Relaxed structures: F-43m BN(110) on P3121 AlPO4(10-10)

6 cells of BN(110) on 1 of AlPO4(10-10), with [1-10] along [1-210]; the film is strained by +0.5% and −4.2% in the plane and −0.1% along its normal. The learned potential PET-MAD placed the film on the substrate, for up to three pairs of terminations. DFT then relaxed up to 6 Å on each side of the interface, with the rest of the substrate held and the rest of the film rigid, and the same atoms of each slab alone.

The strained slab of F-43m BN(110) alone (66 B and 66 N atoms), relaxed in r2SCAN+rVV10:
132
Lattice="4.8919 0 0 0 10.8831 0 0 0 25.92" pbc="T T F"
N 2.077 0.718 6.574
N 4.523 0.717 6.574
N 2.076 4.347 6.578
N 4.523 4.347 6.576
N 2.078 7.974 6.575
N 4.522 7.972 6.576
B 0.854 1.408 6.795
B 3.3 1.409 6.791
B 0.854 5.037 6.798
B 3.3 5.037 6.796
B 0.854 8.664 6.794
B 3.3 8.664 6.798
N 0.854 2.503 7.83
N 3.301 2.505 7.825
B 2.077 3.391 7.804
B 4.524 3.39 7.8
N 0.856 6.132 7.831
N 3.3 6.133 7.831
B 2.077 7.019 7.8
B 4.524 7.018 7.803
N 0.854 9.761 7.827
N 3.301 9.76 7.831
B 2.079 10.647 7.801
B 4.522 10.648 7.802
N 2.08 0.673 9.136
N 4.522 0.675 9.137
B 0.856 1.579 9.149
B 3.3 1.583 9.145
N 2.077 4.302 9.138
N 4.522 4.3 9.133
B 0.853 5.207 9.148
B 3.299 5.207 9.149
N 2.077 7.929 9.134
N 4.524 7.93 9.137
B 0.854 8.837 9.147
B 3.3 8.836 9.148
N 0.854 2.491 10.408
N 3.299 2.491 10.408
B 2.077 3.403 10.408
B 4.523 3.403 10.408
N 0.854 6.119 10.408
N 3.299 6.119 10.408
B 2.077 7.031 10.408
B 4.523 7.031 10.408
N 0.854 9.746 10.408
N 3.299 9.746 10.408
B 2.077 10.659 10.408
B 4.523 10.659 10.408
N 2.076 0.677 11.684
N 4.522 0.677 11.684
B 0.854 1.589 11.683
B 3.3 1.589 11.683
N 2.076 4.305 11.684
N 4.522 4.305 11.684
B 0.854 5.217 11.683
B 3.3 5.217 11.683
N 2.076 7.933 11.684
N 4.522 7.933 11.684
B 0.854 8.845 11.683
B 3.3 8.845 11.683
N 0.854 2.491 12.959
N 3.299 2.491 12.959
B 2.077 3.403 12.959
B 4.523 3.403 12.959
N 0.854 6.119 12.959
N 3.299 6.119 12.959
B 2.077 7.031 12.959
B 4.523 7.031 12.959
N 0.854 9.746 12.959
N 3.299 9.746 12.959
B 2.077 10.659 12.959
B 4.523 10.659 12.959
N 2.076 0.677 14.235
N 4.522 0.677 14.235
B 0.854 1.589 14.235
B 3.3 1.589 14.235
N 2.076 4.305 14.235
N 4.522 4.305 14.235
B 0.854 5.217 14.235
B 3.3 5.217 14.235
N 2.076 7.933 14.235
N 4.522 7.933 14.235
B 0.854 8.845 14.235
B 3.3 8.845 14.235
N 0.854 2.491 15.511
N 3.299 2.491 15.511
B 2.077 3.403 15.51
B 4.523 3.403 15.51
N 0.854 6.119 15.511
N 3.299 6.119 15.511
B 2.077 7.031 15.51
B 4.523 7.031 15.51
N 0.854 9.746 15.511
N 3.299 9.746 15.511
B 2.077 10.659 15.51
B 4.523 10.659 15.51
N 2.076 0.676 16.779
N 4.522 0.676 16.779
B 0.854 1.586 16.761
B 3.3 1.586 16.761
N 2.076 4.303 16.779
N 4.522 4.303 16.779
B 0.854 5.214 16.761
B 3.3 5.214 16.761
N 2.076 7.931 16.779
N 4.522 7.931 16.779
B 0.854 8.842 16.761
B 3.3 8.842 16.761
N 0.853 2.509 18.081
N 3.299 2.509 18.081
B 2.077 3.398 18.1
B 4.523 3.398 18.1
N 0.853 6.137 18.081
N 3.299 6.137 18.081
B 2.077 7.026 18.1
B 4.523 7.026 18.1
N 0.853 9.765 18.081
N 3.299 9.765 18.081
B 2.077 10.654 18.1
B 4.523 10.654 18.1
B 0.853 1.4 19.107
B 3.299 1.4 19.107
B 0.853 5.028 19.107
B 3.299 5.028 19.107
B 0.853 8.655 19.107
B 3.299 8.655 19.107
N 2.076 0.718 19.338
N 4.522 0.718 19.338
N 2.076 4.346 19.338
N 4.522 4.346 19.338
N 2.076 7.973 19.338
N 4.522 7.973 19.338
